Relaxed structures: Fm-3m TiN(100) on Pm-3m NbO(100)

10 cells of TiN(100) on 5 of NbO(100), with [021] along [012]; the film is strained by −0.6% and −0.6% in the plane and +0.4% along its normal. The learned potential PET-MAD placed the film on the substrate, for up to three pairs of terminations. DFT then relaxed up to 6 Å on each side of the interface, with the rest of the substrate held and the rest of the film rigid, and the same atoms of each slab alone.

The interface (60 N, 45 Nb, 45 O and 60 Ti atoms), relaxed in r2SCAN+rVV10:
210
Lattice="4.2084 8.4168 0 -8.4168 4.2084 0 0 0 38.4" pbc="T T F"
O -4.215 2.11 7.394
O -0.007 2.11 7.394
O -6.321 4.214 7.393
O -2.112 4.214 7.393
O 2.096 4.214 7.393
O -4.215 6.318 7.394
O -0.007 6.318 7.394
O -2.112 8.422 7.393
O 2.096 8.422 7.393
O -4.215 10.527 7.394
Nb -2.105 2.116 7.523
Nb -6.314 6.325 7.523
Nb -2.105 6.325 7.523
Nb 2.103 6.325 7.523
Nb -2.105 10.533 7.523
Nb -4.213 2.11 9.415
Nb -0.005 2.11 9.415
Nb -6.315 4.202 9.416
Nb -2.107 4.202 9.416
Nb 2.101 4.202 9.416
Nb -4.213 6.319 9.415
Nb -0.005 6.319 9.415
Nb -2.107 8.41 9.416
Nb 2.101 8.41 9.416
Nb -4.213 10.527 9.415
O -0.004 0.006 9.585
O -4.212 4.214 9.585
O -0.004 4.214 9.585
O -4.212 8.423 9.585
O -0.004 8.423 9.585
O -4.213 2.107 11.61
O -0.005 2.107 11.61
O -6.324 4.215 11.609
O -2.115 4.215 11.609
O 2.093 4.215 11.609
O -4.213 6.315 11.61
O -0.005 6.315 11.61
O -2.115 8.424 11.609
O 2.093 8.424 11.609
O -4.213 10.524 11.61
Nb -2.107 2.11 11.681
Nb -6.316 6.318 11.681
Nb -2.107 6.318 11.681
Nb 2.101 6.318 11.681
Nb -2.107 10.526 11.681
O -0.013 0.009 13.733
Nb -0.025 2.112 13.689
Nb -6.321 4.19 13.687
O -4.218 4.206 13.733
Nb -2.11 4.214 13.709
O -0.001 4.22 13.732
Nb 2.101 4.231 13.688
Nb -4.194 6.316 13.687
Nb 0.026 6.323 13.729
O -4.207 8.418 13.732
Nb -2.104 8.388 13.728
O -0.005 8.421 13.748
Nb 2.093 8.454 13.73
Nb -4.213 10.526 13.71
Nb -0.04 10.52 13.73
Nb -6.318 6.318 15.683
O -0.028 2.182 15.758
O -6.392 4.191 15.758
O -2.11 4.214 15.838
O -4.191 6.243 15.757
O 0.046 6.327 15.844
O -6.244 8.445 15.756
O -2.101 8.371 15.843
O 2.09 8.473 15.844
O -4.213 10.526 15.838
O -0.056 10.517 15.845
Nb -2.194 2.147 15.851
Nb -2.021 6.28 15.852
Nb 2.136 6.405 15.852
Nb -2.147 10.44 15.852
O -0.081 0.091 17.728
O -4.299 4.138 17.728
O 0.078 4.29 17.73
O -4.138 8.339 17.73
Nb 0.125 2.212 17.796
Nb -6.419 4.341 17.795
Nb -4.341 6.218 17.794
Nb -6.217 8.293 17.793
Nb -2.111 4.213 18.056
Nb 0.566 6.313 18.083
Nb -2.114 7.852 18.079
O -0.004 8.422 18.112
Nb 2.105 8.992 18.084
Nb -4.215 10.528 18.057
Nb -0.575 10.531 18.08
N 0.835 3.755 20.246
N -2.108 4.209 20.218
N 1.184 6.695 20.238
N -1.725 7.228 20.238
N -4.665 7.576 20.247
N 1.718 9.605 20.237
N -1.194 10.138 20.237
N -4.213 10.521 20.218
N -5.053 4.659 20.251
N -7.969 5.047 20.25
Ti -6.315 6.312 20.309
Ti -0.005 8.417 20.322
Ti -0.879 2.472 20.413
Ti -3.734 2.973 20.423
Ti 2.468 5.083 20.414
Ti -0.482 5.443 20.424
Ti -3.337 5.945 20.413
Ti 2.968 7.937 20.424
Ti -2.979 8.893 20.424
Ti -2.477 11.749 20.412
N -0.84 2.511 22.438
N -3.788 2.946 22.436
N -6.724 3.372 22.438
Ti 0.839 3.767 22.436
Ti -2.108 4.209 22.411
Ti -5.057 4.649 22.434
N 2.507 5.044 22.438
Ti -7.98 5.052 22.435
N -0.429 5.47 22.437
N -3.377 5.905 22.438
N -6.317 6.312 22.404
Ti 1.233 6.737 22.412
Ti -1.684 7.179 22.413
Ti -4.653 7.572 22.435
N 2.942 7.992 22.437
N -0.004 8.417 22.414
N -2.951 8.841 22.436
Ti 1.677 9.654 22.411
Ti -1.242 10.097 22.413
Ti -4.213 10.521 22.411
Ti -0.844 2.523 24.518
Ti -3.792 2.943 24.52
Ti -6.735 3.368 24.519
N -2.108 4.209 24.546
Ti 2.519 5.048 24.517
Ti -0.424 5.473 24.519
Ti -3.372 5.894 24.518
Ti -6.317 6.312 24.523
N 1.256 6.731 24.543
N -1.69 7.157 24.543
Ti 2.939 7.996 24.52
Ti -0.004 8.417 24.525
Ti -2.947 8.837 24.519
N 1.682 9.677 24.543
N -1.264 10.103 24.543
N -4.213 10.521 24.546
N 0.417 0.84 24.554
N 0.836 3.787 24.554
N -5.052 4.63 24.554
N -4.634 7.577 24.554
N -0.845 2.524 26.632
N -3.79 2.945 26.632
N 2.522 5.049 26.632
N -0.424 5.47 26.632
N -3.37 5.891 26.632
N -6.315 6.312 26.632
N 2.943 7.995 26.632
N -0.003 8.416 26.632
N -2.949 8.837 26.632
N -2.528 11.783 26.632
Ti 0.416 0.842 26.663
Ti 0.837 3.788 26.663
Ti -2.109 4.209 26.663
Ti -5.055 4.63 26.663
Ti 1.258 6.734 26.663
Ti -1.688 7.155 26.663
Ti -4.634 7.576 26.663
Ti 1.679 9.68 26.663
Ti -1.267 10.101 26.663
Ti -4.213 10.521 26.663
Ti -0.846 2.524 28.746
Ti -3.792 2.945 28.746
Ti 2.52 5.049 28.746
Ti -0.425 5.47 28.746
Ti -3.371 5.891 28.746
Ti -6.317 6.311 28.746
Ti 2.941 7.995 28.746
Ti -0.005 8.416 28.746
Ti -2.95 8.836 28.746
Ti -2.53 11.782 28.746
N 0.418 0.84 28.767
N 0.839 3.786 28.767
N -2.107 4.207 28.767
N -5.053 4.628 28.767
N 1.26 6.732 28.767
N -1.686 7.153 28.767
N -4.632 7.574 28.767
N 1.681 9.678 28.767
N -1.265 10.099 28.767
N -4.211 10.52 28.767
Ti 0.418 0.84 30.753
Ti 0.839 3.786 30.753
Ti -2.107 4.207 30.753
Ti -5.053 4.628 30.753
Ti 1.26 6.732 30.753
Ti -1.686 7.153 30.753
Ti -4.632 7.574 30.753
Ti 1.681 9.678 30.753
Ti -1.265 10.099 30.753
Ti -4.211 10.519 30.753
N -0.843 2.525 30.942
N -3.789 2.946 30.942
N -6.735 3.367 30.942
N 2.523 5.05 30.942
N -0.422 5.471 30.942
N -3.368 5.892 30.942
N -6.314 6.313 30.942
N 2.944 7.996 30.942
N -0.001 8.417 30.942
N -2.947 8.838 30.942

The strained slab of Fm-3m TiN(100) alone (60 N and 60 Ti atoms), relaxed in r2SCAN+rVV10:
120
Lattice="4.2084 8.4168 0 -8.4168 4.2084 0 0 0 24" pbc="T T F"
N 0.844 3.731 6.664
N -2.102 4.152 6.664
N -5.048 4.572 6.664
N -7.994 4.993 6.664
N 1.265 6.677 6.664
N -1.681 7.098 6.664
N -4.627 7.518 6.664
N 1.685 9.623 6.664
N -1.26 10.043 6.664
N -4.206 10.464 6.664
Ti -0.84 2.469 6.843
Ti -3.785 2.889 6.843
Ti -0.419 5.414 6.843
Ti -3.365 5.835 6.843
Ti -6.311 6.256 6.843
Ti 2.948 7.939 6.843
Ti 0.002 8.36 6.843
Ti -2.944 8.781 6.843
Ti -5.89 9.202 6.843
Ti -2.523 11.727 6.843
N -0.839 2.469 8.823
N -3.785 2.889 8.823
N -0.418 5.414 8.823
N -3.364 5.835 8.823
N -6.31 6.256 8.823
N 2.948 7.939 8.823
N 0.002 8.36 8.823
N -2.944 8.781 8.823
N -5.889 9.202 8.823
N -2.523 11.727 8.823
Ti 0.844 3.731 8.866
Ti -2.102 4.152 8.866
Ti -5.048 4.573 8.866
Ti -7.994 4.994 8.866
Ti 1.265 6.677 8.866
Ti -1.681 7.098 8.866
Ti -4.627 7.519 8.866
Ti 1.686 9.623 8.866
Ti -1.26 10.044 8.866
Ti -4.206 10.464 8.866
Ti -0.839 2.468 10.912
Ti -3.785 2.889 10.912
Ti -0.418 5.415 10.912
Ti -3.364 5.835 10.912
Ti -6.31 6.256 10.912
Ti 2.949 7.94 10.912
Ti 0.002 8.36 10.912
Ti -2.943 8.781 10.912
Ti -5.889 9.202 10.912
Ti -2.522 11.727 10.912
N 0.844 3.731 10.977
N -2.102 4.152 10.977
N -5.048 4.573 10.977
N -7.993 4.994 10.977
N 1.265 6.677 10.977
N -1.681 7.098 10.977
N -4.627 7.519 10.977
N 1.686 9.623 10.977
N -1.26 10.044 10.977
N -4.206 10.465 10.977
N -0.838 2.468 13.047
N -3.784 2.889 13.047
N -0.417 5.414 13.047
N -3.363 5.835 13.047
N -6.309 6.256 13.047
N 2.949 7.939 13.047
N 0.003 8.36 13.047
N -2.942 8.781 13.047
N -5.888 9.202 13.047
N -2.522 11.727 13.047
Ti 0.843 3.732 13.077
Ti -2.103 4.153 13.077
Ti -5.049 4.574 13.077
Ti -7.994 4.995 13.077
Ti 1.264 6.678 13.077
Ti -1.682 7.099 13.077
Ti -4.628 7.52 13.077
Ti 1.685 9.624 13.077
Ti -1.261 10.045 13.077
Ti -4.207 10.466 13.077
Ti -0.84 2.468 15.16
Ti -3.786 2.889 15.16
N 0.845 3.73 15.181
N -2.1 4.151 15.181
N -5.046 4.572 15.181
N -7.992 4.993 15.181
Ti -0.419 5.414 15.16
Ti -3.365 5.835 15.16
Ti -6.311 6.255 15.16
N 1.266 6.676 15.181
N -1.68 7.097 15.181
N -4.625 7.518 15.181
Ti 2.947 7.939 15.16
Ti 0.002 8.36 15.16
Ti -2.944 8.78 15.16
Ti -5.89 9.201 15.16
N 1.687 9.622 15.181
N -1.259 10.043 15.181
N -4.205 10.464 15.181
Ti -2.523 11.726 15.16
Ti 0.845 3.73 17.168
Ti -2.101 4.151 17.168
Ti -5.046 4.572 17.168
Ti -7.992 4.993 17.168
Ti 1.266 6.676 17.168
Ti -1.68 7.097 17.168
Ti -4.626 7.518 17.168
Ti 1.687 9.622 17.168
Ti -1.259 10.043 17.168
Ti -4.205 10.464 17.168
N -0.837 2.469 17.356
N -3.783 2.89 17.356
N -0.416 5.415 17.356
N -3.362 5.836 17.356
N -6.308 6.257 17.356
N 2.951 7.94 17.356
N 0.005 8.361 17.356
N -2.941 8.782 17.356
N -5.887 9.203 17.356
N -2.52 11.728 17.356

The interface (60 N, 45 Nb, 45 O and 60 Ti atoms), relaxed in r2SCAN+rVV10:
210
Lattice="4.2084 8.4168 0 -8.4168 4.2084 0 0 0 38.4" pbc="T T F"
O -0.009 0.013 7.064
O -4.217 4.221 7.064
O -0.009 4.221 7.064
O -4.217 8.43 7.064
O -0.009 8.43 7.064
Nb -4.215 2.119 7.625
Nb -0.006 2.119 7.625
Nb -6.326 4.194 7.626
Nb -2.117 4.194 7.626
Nb 2.091 4.194 7.626
Nb -4.215 6.328 7.625
Nb -0.006 6.328 7.625
Nb -2.117 8.402 7.626
Nb 2.091 8.402 7.626
Nb -4.215 10.536 7.625
Nb -2.106 2.11 9.514
Nb -6.314 6.318 9.514
Nb -2.106 6.318 9.514
Nb 2.103 6.318 9.514
Nb -2.106 10.527 9.514
O -0.003 2.092 9.678
O -6.324 4.212 9.678
O -2.116 4.212 9.678
O 2.093 4.212 9.678
O -4.211 6.3 9.678
O -0.003 6.3 9.678
O -2.116 8.421 9.678
O 2.093 8.421 9.678
O -4.211 10.509 9.678
O -0.003 10.509 9.678
O -0.003 0.001 11.775
Nb -4.209 2.104 11.803
Nb 0 2.104 11.803
Nb -6.314 4.193 11.803
O -4.211 4.209 11.775
Nb -2.106 4.193 11.803
O -0.003 4.209 11.775
Nb -4.209 6.312 11.803
Nb 0 6.312 11.803
Nb -6.314 8.402 11.803
O -4.211 8.418 11.775
Nb -2.106 8.402 11.803
O -0.003 8.418 11.775
Nb 2.103 8.402 11.803
Nb -4.209 10.521 11.803
Nb -2.101 2.106 13.848
Nb -6.315 6.308 13.847
Nb -2.111 10.519 13.848
O 0.001 2.087 13.9
O -6.308 4.205 13.898
O -2.106 4.203 13.928
O 2.096 4.201 13.897
O -4.212 6.308 13.895
Nb -2.107 6.301 13.851
O 0.001 6.298 13.889
Nb 2.111 6.304 13.852
O -2.111 8.411 13.889
O 2.106 8.413 13.887
O -4.209 10.511 13.928
O -0.001 10.515 13.887
O -4.198 4.209 15.942
O -0.013 4.193 15.949
O -4.217 8.422 15.944
O -0.001 8.409 15.902
O -4.201 12.608 15.947
Nb -0.002 6.311 16.045
Nb -2.099 8.409 16.044
Nb 2.098 8.406 16.043
Nb 0 10.508 16.042
Nb 0.001 2.084 16.062
Nb -6.3 4.203 16.058
Nb -2.107 4.202 16.113
Nb 2.091 4.2 16.056
Nb -4.212 6.317 16.051
Nb -4.213 10.516 16.112
Nb -2.084 2.097 18.031
Nb -2.123 6.309 18.026
O -0.007 6.335 18.044
Nb 2.102 6.283 18.032
O -2.078 8.416 18.045
O 2.069 8.403 18.037
Nb -2.102 10.532 18.025
O 0.006 10.481 18.039
O 0.009 1.993 18.087
O -6.212 4.212 18.079
O 2.014 4.189 18.075
Nb -6.315 6.306 18.052
O -4.221 6.395 18.067
O -2.116 4.206 18.217
O -4.211 10.525 18.216
N -6.361 6.351 20.415
N -0.919 2.561 20.589
Ti -2.16 4.243 20.633
N 2.465 5.119 20.582
N -3.399 5.935 20.6
Ti -4.254 10.561 20.632
N -2.578 11.806 20.606
Ti 0.318 0.882 20.692
N -3.847 2.984 20.655
Ti 0.788 3.873 20.696
Ti -5.104 4.619 20.696
N -0.474 5.512 20.65
Ti -4.637 7.615 20.699
N 2.89 8.04 20.654
N -0.056 8.458 20.665
N -2.999 8.875 20.651
Ti 1.164 6.804 20.777
Ti -1.715 7.24 20.78
Ti 1.596 9.679 20.785
Ti -1.275 10.116 20.789
N 0.366 0.889 22.704
Ti -0.901 2.575 22.746
N 0.793 3.828 22.704
N -2.159 4.248 22.708
N -5.111 4.671 22.706
Ti 2.48 5.098 22.744
Ti -3.415 5.921 22.747
Ti -6.368 6.353 22.72
N -4.685 7.609 22.705
N -4.263 10.562 22.707
N -2.575 1.304 22.76
Ti -3.825 3.015 22.783
Ti -6.8 3.404 22.75
Ti -0.494 5.484 22.775
N 1.208 6.769 22.755
N -1.744 7.193 22.758
Ti 2.919 8.019 22.777
Ti -0.055 8.455 22.838
Ti -3.029 8.896 22.78
N -1.319 10.146 22.763
Ti 0.369 0.89 24.811
Ti -2.584 1.301 24.839
Ti 0.795 3.825 24.808
Ti -2.159 4.248 24.837
Ti -5.112 4.674 24.812
Ti 1.205 6.778 24.837
Ti -1.734 7.197 24.839
Ti -4.689 7.609 24.81
Ti -1.315 10.137 24.841
Ti -4.263 10.561 24.837
N -0.897 2.569 24.876
N -3.842 2.988 24.892
N -6.791 3.407 24.878
N 2.473 5.091 24.875
N -0.476 5.51 24.889
N -3.421 5.93 24.877
N -6.368 6.353 24.854
N 2.892 8.036 24.89
N -0.055 8.457 24.911
N -3.002 8.878 24.891
N 0.367 0.881 26.959
N -2.579 1.302 26.959
Ti -0.897 2.566 26.989
Ti -3.843 2.987 26.989
Ti -6.789 3.408 26.989
N 0.788 3.827 26.959
N -2.158 4.248 26.959
N -5.104 4.669 26.959
Ti 2.469 5.091 26.989
Ti -0.477 5.512 26.989
Ti -3.422 5.933 26.989
Ti -6.368 6.354 26.989
N 1.209 6.773 26.959
N -1.737 7.194 26.959
N -4.683 7.615 26.959
Ti 2.89 8.037 26.989
Ti -0.056 8.458 26.989
Ti -3.002 8.879 26.989
N -1.316 10.14 26.959
N -4.262 10.561 26.959
Ti 0.365 0.881 29.073
Ti -2.581 1.302 29.073
N -0.895 2.564 29.093
N -3.841 2.985 29.093
N -6.787 3.406 29.093
Ti 0.786 3.827 29.073
Ti -2.16 4.248 29.073
Ti -5.106 4.669 29.073
N 2.471 5.089 29.093
N -0.474 5.51 29.093
N -3.42 5.931 29.093
N -6.366 6.352 29.093
Ti 1.207 6.773 29.073
Ti -1.739 7.194 29.073
Ti -4.685 7.615 29.073
N 2.892 8.035 29.093
N -0.054 8.456 29.093
N -2.999 8.877 29.093
Ti -1.318 10.14 29.073
Ti -4.264 10.56 29.073
Ti -0.895 2.564 31.08
Ti -3.841 2.985 31.08
Ti -6.787 3.406 31.08
Ti 2.471 5.089 31.08
Ti -0.475 5.51 31.08
Ti -3.42 5.931 31.08
Ti -6.366 6.352 31.08
Ti 2.892 8.035 31.08
Ti -0.054 8.456 31.08
Ti -3 8.877 31.08
N 0.368 0.882 31.268
N -2.578 1.303 31.268
N 0.789 3.828 31.268
N -2.157 4.249 31.268
N -5.103 4.67 31.268
N 1.21 6.774 31.268
N -1.736 7.195 31.268
N -4.682 7.616 31.268
N -1.315 10.141 31.268
N -4.261 10.562 31.268
